Relaxed structures from a DFT study of gaseous W(OH)4; name: tetrahydroxotungsten

They can include metastable forms and fragments. An ion may have rearranged or come apart. Learned potentials proposed many of the starting structures.

The neutral form of W(OH)4 (4 H, 4 O and 1 W atoms, singlet), relaxed in ωB97X-D3(BJ):
9
pbc="F F F"
W 0.004 0 0.003
O 0.732 -0.029 -1.724
H 0.373 -0.374 -2.541
O 1.652 -0.476 0.757
H 2.094 -0.146 1.539
O -1.338 1.243 -0.402
H -1.279 2.174 -0.611
O -1.034 -0.739 1.376
H -1.205 -1.653 1.603

The cation of W(OH)4 (4 H, 4 O and 1 W atoms, charge +1, doublet), relaxed in ωB97X-D3(BJ):
9
pbc="F F F"
W 0 0 0
O 0.626 -0.296 -1.692
H 0.365 -0.8 -2.471
O 1.606 -0.1 0.867
H 2.068 0.365 1.574
O -1.162 1.381 -0.286
H -1.128 2.344 -0.34
O -1.068 -0.984 1.109
H -1.307 -1.909 1.238

The anion of W(OH)4 (4 H, 4 O and 1 W atoms, charge -1, doublet), relaxed in ωB97X-D3(BJ):
9
pbc="F F F"
W 0 -0.001 0
O 1.261 0.327 -1.478
H 0.851 0.797 -2.211
O 1.433 -0.876 1.029
H 2.268 -0.894 0.549
O -1.432 0.881 -1.027
H -2.265 0.904 -0.545
O -1.264 -0.334 1.474
H -0.853 -0.803 2.208
